Relaxed structures: Fm-3m Rh(111) on P63/mmc WS2(0001)

4 cells of Rh(111) on 3 of WS2(0001), with [1-10] along [1-100]; the film is strained by +2.2% and +2.2% in the plane and −1.0% along its normal. The learned potential PET-MAD placed the film on the substrate, for up to three pairs of terminations. DFT then relaxed up to 6 Å on each side of the interface, with the rest of the substrate held and the rest of the film rigid, and the same atoms of each slab alone.

The strained slab of Fm-3m Rh(111) alone (Rh24), relaxed in r2SCAN+rVV10:
24
Lattice="0 5.4861 0 -4.7511 -2.7431 0 0 0 24" pbc="T T F"
Rh -3.939 -0.474 6.665
Rh -1.564 0.898 6.665
Rh -3.939 2.269 6.665
Rh -1.564 3.641 6.665
Rh -3.15 0.899 8.767
Rh -0.774 2.271 8.767
Rh -3.15 3.642 8.767
Rh -0.774 5.014 8.767
Rh -4.734 -1.843 10.908
Rh -2.358 -0.471 10.908
Rh -4.734 0.9 10.908
Rh -2.358 2.272 10.908
Rh -3.941 -0.468 13.09
Rh -1.566 0.903 13.09
Rh -3.941 2.275 13.09
Rh -1.566 3.646 13.09
Rh -3.152 0.899 15.233
Rh -0.776 2.27 15.233
Rh -3.152 3.642 15.233
Rh -0.776 5.013 15.233
Rh -4.733 -1.844 17.335
Rh -2.358 -0.472 17.335
Rh -4.733 0.899 17.335
Rh -2.358 2.271 17.335
